Relaxed structures from a DFT study of Ta-Si divacancy in TaSi2 (P6222)

They can include metastable forms and reference structures, such as a clean host or a free molecule. Learned potentials proposed many of the starting structures, and made any amorphous part.

A periodic cell (Si107Ta53), relaxed in r2SCAN:
160
Lattice="0 0 -13.1139 -7.1649 -12.41 0 -14.3298 0 0" pbc="T T T"
Si -20.349 -11.753 -12.021
Si -15.572 -11.75 -12.027
Si -10.8 -11.759 -12.021
Ta -17.897 -10.333 -12.02
Ta -13.123 -10.336 -12.028
Ta -8.348 -10.347 -12.017
Si -15.446 -8.915 -12.031
Si -10.68 -8.915 -12.039
Si -5.899 -8.928 -12.028
Si -17.963 -7.611 -12.029
Si -13.165 -7.597 -12.034
Si -8.416 -7.612 -12.019
Ta -15.508 -6.199 -12.029
Ta -10.732 -6.19 -12.045
Ta -5.967 -6.206 -12.024
Si -13.042 -4.792 -12.028
Si -8.3 -4.777 -12.035
Si -3.515 -4.793 -12.029
Si -15.571 -3.479 -12.028
Si -10.795 -3.501 -12.043
Si -6.044 -3.481 -12.033
Ta -13.129 -2.065 -12.012
Ta -8.353 -2.069 -12.025
Ta -3.584 -2.072 -12.024
Si -5.91 -0.66 -12.03
Si -1.124 -0.657 -12.022
Si -10.676 -0.646 -12.008
Si -14.318 -6.963 -9.857
Si -7.166 -5.441 -9.851
Ta -9.547 -12.403 -9.837
Si -16.71 -11.103 -9.837
Si -11.931 -11.09 -9.838
Si -7.156 -11.1 -9.837
Si -19.101 -9.582 -9.837
Si -14.317 -9.58 -9.838
Si -9.555 -9.565 -9.837
Ta -16.711 -8.272 -9.842
Ta -11.925 -8.269 -9.836
Ta -7.156 -8.273 -9.843
Si -9.56 -6.965 -9.832
Si -4.769 -6.96 -9.841
Si -16.712 -5.448 -9.844
Si -11.904 -5.433 -9.836
Ta -14.314 -4.133 -9.838
Ta -9.544 -4.133 -9.829
Ta -4.769 -4.132 -9.843
Si -11.907 -2.836 -9.838
Si -7.166 -2.825 -9.831
Si -2.378 -2.826 -9.84
Si -14.319 -1.31 -9.831
Si -9.549 -1.329 -9.827
Si -4.767 -1.304 -9.842
Ta -11.934 -0.003 -9.83
Ta -7.157 0.001 -9.835
Si -8.291 -11.755 -7.654
Si -13.07 -11.748 -7.65
Ta -20.294 -10.342 -7.657
Ta -15.519 -10.343 -7.654
Si -17.965 -8.929 -7.654
Si -8.411 -8.932 -7.665
Si -15.453 -7.62 -7.654
Ta -13.142 -6.218 -7.705
Ta -8.333 -6.196 -7.675
Ta -3.584 -6.201 -7.653
Si -15.582 -4.793 -7.659
Si -3.519 -3.477 -7.654
Ta -15.513 -2.07 -7.651
Ta -5.955 -2.061 -7.659
Si -8.411 -0.654 -7.653
Si -17.845 -11.767 -7.641
Ta -10.748 -10.323 -7.646
Si -13.183 -8.911 -7.649
Si -5.913 -7.607 -7.649
Si -10.732 -4.921 -7.573
Si -6.033 -4.789 -7.642
Si -13.048 -3.484 -7.643
Si -8.281 -3.502 -7.642
Ta -10.737 -2.108 -7.611
Si -13.188 -0.658 -7.645
Si -3.636 -0.641 -7.648
Si -10.726 -7.475 -7.55
Si -20.345 -11.757 -5.47
Si -15.57 -11.747 -5.463
Si -10.793 -11.738 -5.46
Ta -17.9 -10.33 -5.467
Ta -13.12 -10.326 -5.471
Ta -8.352 -10.343 -5.47
Si -15.442 -8.915 -5.467
Si -10.656 -8.885 -5.466
Si -5.926 -8.926 -5.474
Si -17.984 -7.608 -5.465
Si -8.449 -7.601 -5.506
Si -13.108 -7.538 -5.462
Ta -15.554 -6.215 -5.474
Ta -5.991 -6.2 -5.452
Si -13.18 -4.799 -5.55
Si -3.532 -4.79 -5.468
Si -15.573 -3.484 -5.47
Si -6.049 -3.48 -5.472
Ta -13.095 -2.061 -5.461
Ta -8.353 -2.056 -5.499
Ta -3.583 -2.067 -5.469
Si -10.671 -0.661 -5.452
Si -5.909 -0.653 -5.464
Si -1.11 -0.663 -5.461
Si -8.486 -4.796 -5.378
Si -10.642 -3.535 -5.371
Ta -11.492 -5.491 -3.767
Ta -14.322 -12.403 -3.279
Si -16.71 -11.118 -3.283
Si -11.932 -11.096 -3.279
Si -7.151 -11.111 -3.282
Si -19.098 -9.576 -3.285
Si -14.328 -9.561 -3.295
Si -9.537 -9.597 -3.269
Ta -16.714 -8.263 -3.286
Ta -11.918 -8.325 -3.259
Ta -7.171 -8.268 -3.297
Si -9.52 -7.029 -3.32
Si -14.215 -6.88 -3.33
Si -4.789 -6.941 -3.277
Si -16.702 -5.445 -3.283
Si -7.232 -5.383 -3.269
Ta -14.302 -4.13 -3.289
Ta -4.792 -4.135 -3.283
Si -7.236 -2.871 -3.297
Si -2.373 -2.834 -3.29
Si -9.546 -1.358 -3.282
Si -14.304 -1.332 -3.277
Si -4.79 -1.324 -3.288
Ta -11.93 -0.013 -3.284
Ta -2.376 -0.014 -3.279
Si -11.87 -2.917 -3.215
Si -10.711 -4.763 -1.294
Si -8.468 -3.513 -1.175
Si -8.289 -11.76 -1.095
Si -17.846 -11.745 -1.099
Si -13.074 -11.75 -1.098
Ta -10.735 -10.359 -1.083
Ta -20.292 -10.339 -1.101
Ta -15.513 -10.327 -1.102
Si -17.958 -8.925 -1.099
Si -13.178 -8.919 -1.091
Si -8.403 -8.942 -1.092
Si -15.417 -7.594 -1.12
Si -10.685 -7.586 -1.105
Si -5.918 -7.609 -1.104
Ta -17.897 -6.204 -1.102
Ta -13.07 -6.184 -1.124
Ta -8.35 -6.225 -1.075
Si -15.556 -4.791 -1.104
Si -6.031 -4.792 -1.094
Si -13.052 -3.489 -1.086
Si -3.519 -3.484 -1.096
Ta -15.519 -2.072 -1.097
Ta -5.997 -2.072 -1.111
Si -13.182 -0.658 -1.091
Si -8.418 -0.66 -1.102
Si -3.649 -0.663 -1.1
Ta -10.744 -2.03 -1.05

A periodic cell (Si107Ta53), relaxed in r2SCAN:
160
Lattice="0 0 -13.1139 -7.1649 -12.41 0 -14.3298 0 0" pbc="T T T"
Si -15.442 -8.832 -12.131
Si -17.881 -7.601 -12.063
Si -13.095 -7.514 -12.116
Ta -15.45 -6.168 -12.071
Si -20.35 -11.771 -12.027
Si -10.802 -11.756 -12.018
Si -15.571 -11.739 -12.014
Ta -8.335 -10.355 -12.021
Ta -17.899 -10.339 -12.035
Ta -13.105 -10.327 -12.034
Si -10.669 -8.934 -12.022
Si -5.882 -8.933 -12.027
Si -8.401 -7.633 -12.026
Ta -10.723 -6.229 -11.986
Ta -5.952 -6.207 -12.033
Si -13.071 -4.876 -12.017
Si -8.304 -4.806 -12.027
Si -3.519 -4.782 -12.027
Si -15.572 -3.479 -12.034
Si -10.801 -3.522 -12.049
Si -6.032 -3.48 -12.023
Ta -13.131 -2.099 -12.039
Ta -8.356 -2.071 -12.024
Ta -3.589 -2.059 -12.02
Si -10.684 -0.656 -12.034
Si -1.131 -0.663 -12.026
Si -5.91 -0.644 -12.026
Si -14.334 -9.56 -9.886
Si -14.304 -6.968 -9.864
Si -4.757 -6.978 -9.858
Si -16.685 -5.466 -9.865
Ta -14.326 -12.408 -9.836
Si -16.714 -11.091 -9.847
Si -11.94 -11.092 -9.837
Si -7.155 -11.11 -9.837
Si -19.091 -9.59 -9.847
Si -9.539 -9.597 -9.837
Ta -16.701 -8.275 -9.843
Ta -11.928 -8.291 -9.834
Ta -7.15 -8.289 -9.841
Si -9.54 -6.98 -9.827
Si -11.934 -5.458 -9.82
Si -7.16 -5.46 -9.84
Ta -14.326 -4.134 -9.837
Ta -9.552 -4.144 -9.839
Ta -4.773 -4.145 -9.843
Si -11.944 -2.837 -9.835
Si -7.166 -2.833 -9.838
Si -2.386 -2.833 -9.845
Si -14.318 -1.327 -9.846
Si -9.555 -1.317 -9.839
Si -4.78 -1.31 -9.836
Ta -11.935 -0.013 -9.84
Ta -2.382 -0.011 -9.837
Si -17.849 -11.753 -7.653
Si -8.295 -11.758 -7.654
Ta -20.297 -10.341 -7.658
Ta -15.518 -10.34 -7.663
Ta -10.743 -10.344 -7.651
Si -17.962 -8.929 -7.656
Si -15.447 -7.621 -7.669
Si -10.696 -7.619 -7.651
Si -5.904 -7.619 -7.657
Ta -17.911 -6.205 -7.668
Si -15.581 -4.787 -7.671
Si -10.818 -4.795 -7.652
Si -6.029 -4.793 -7.654
Si -3.523 -3.486 -7.658
Ta -5.974 -2.067 -7.653
Ta -1.195 -2.065 -7.661
Si -13.189 -0.661 -7.657
Si -8.419 -0.654 -7.651
Si -3.644 -0.653 -7.655
Si -13.079 -11.739 -7.648
Si -13.19 -8.918 -7.645
Si -8.412 -8.925 -7.646
Ta -13.144 -6.199 -7.647
Ta -8.365 -6.21 -7.643
Si -13.083 -3.511 -7.614
Si -8.307 -3.485 -7.648
Ta -10.749 -2.071 -7.646
Si -20.353 -11.758 -5.469
Si -10.803 -11.76 -5.469
Si -15.577 -11.748 -5.464
Ta -17.899 -10.329 -5.46
Ta -8.342 -10.348 -5.469
Si -15.449 -8.914 -5.476
Si -10.669 -8.935 -5.471
Si -5.905 -8.933 -5.464
Si -17.958 -7.617 -5.476
Ta -15.531 -6.194 -5.503
Ta -10.735 -6.21 -5.497
Ta -5.971 -6.207 -5.471
Si -8.31 -4.795 -5.462
Si -3.524 -4.794 -5.467
Si -15.585 -3.485 -5.491
Si -6.04 -3.485 -5.47
Ta -13.132 -2.057 -5.47
Ta -8.368 -2.071 -5.468
Ta -3.595 -2.067 -5.476
Si -10.687 -0.664 -5.463
Si -5.92 -0.652 -5.466
Si -1.135 -0.658 -5.47
Ta -13.124 -10.323 -5.441
Si -8.432 -7.615 -5.444
Si -13.143 -7.545 -5.432
Si -13.042 -4.827 -5.36
Si -10.83 -3.525 -5.432
Si -16.721 -11.118 -3.284
Si -11.944 -11.113 -3.272
Si -7.157 -11.112 -3.279
Si -19.087 -9.574 -3.261
Si -9.539 -9.591 -3.278
Ta -11.923 -8.376 -3.3
Ta -16.701 -8.281 -3.325
Ta -7.17 -8.287 -3.281
Si -14.304 -6.952 -3.324
Si -4.784 -6.976 -3.29
Si -16.725 -5.541 -3.279
Si -7.188 -5.48 -3.286
Ta -9.553 -4.159 -3.263
Ta -14.428 -4.12 -3.287
Ta -4.8 -4.146 -3.29
Si -11.967 -2.964 -3.298
Si -7.196 -2.852 -3.272
Si -2.407 -2.843 -3.298
Si -14.333 -1.325 -3.284
Si -9.571 -1.34 -3.276
Si -4.789 -1.324 -3.284
Ta -11.949 -0.038 -3.283
Ta -7.171 -0.014 -3.283
Ta -2.391 -0.014 -3.28
Si -14.345 -9.526 -3.22
Si -9.678 -6.897 -3.246
Si -13.71 -5.911 -1.25
Si -13.105 -3.474 -1.15
Si -17.861 -11.754 -1.1
Si -8.301 -11.76 -1.1
Si -13.091 -11.738 -1.105
Ta -15.526 -10.369 -1.095
Ta -10.74 -10.357 -1.094
Ta -20.295 -10.347 -1.094
Si -17.843 -8.869 -1.093
Si -13.171 -8.938 -1.105
Si -8.427 -8.931 -1.093
Si -10.697 -7.632 -1.089
Si -5.905 -7.64 -1.1
Ta -8.334 -6.238 -1.09
Ta -3.672 -6.159 -1.102
Si -10.841 -4.893 -1.133
Si -15.799 -4.762 -1.123
Si -6.051 -4.796 -1.104
Si -8.341 -3.506 -1.08
Si -3.587 -3.443 -1.104
Ta -10.78 -2.101 -1.09
Ta -5.993 -2.066 -1.097
Ta -1.218 -2.068 -1.101
Si -13.206 -0.667 -1.099
Si -8.432 -0.652 -1.094
Si -3.653 -0.654 -1.098
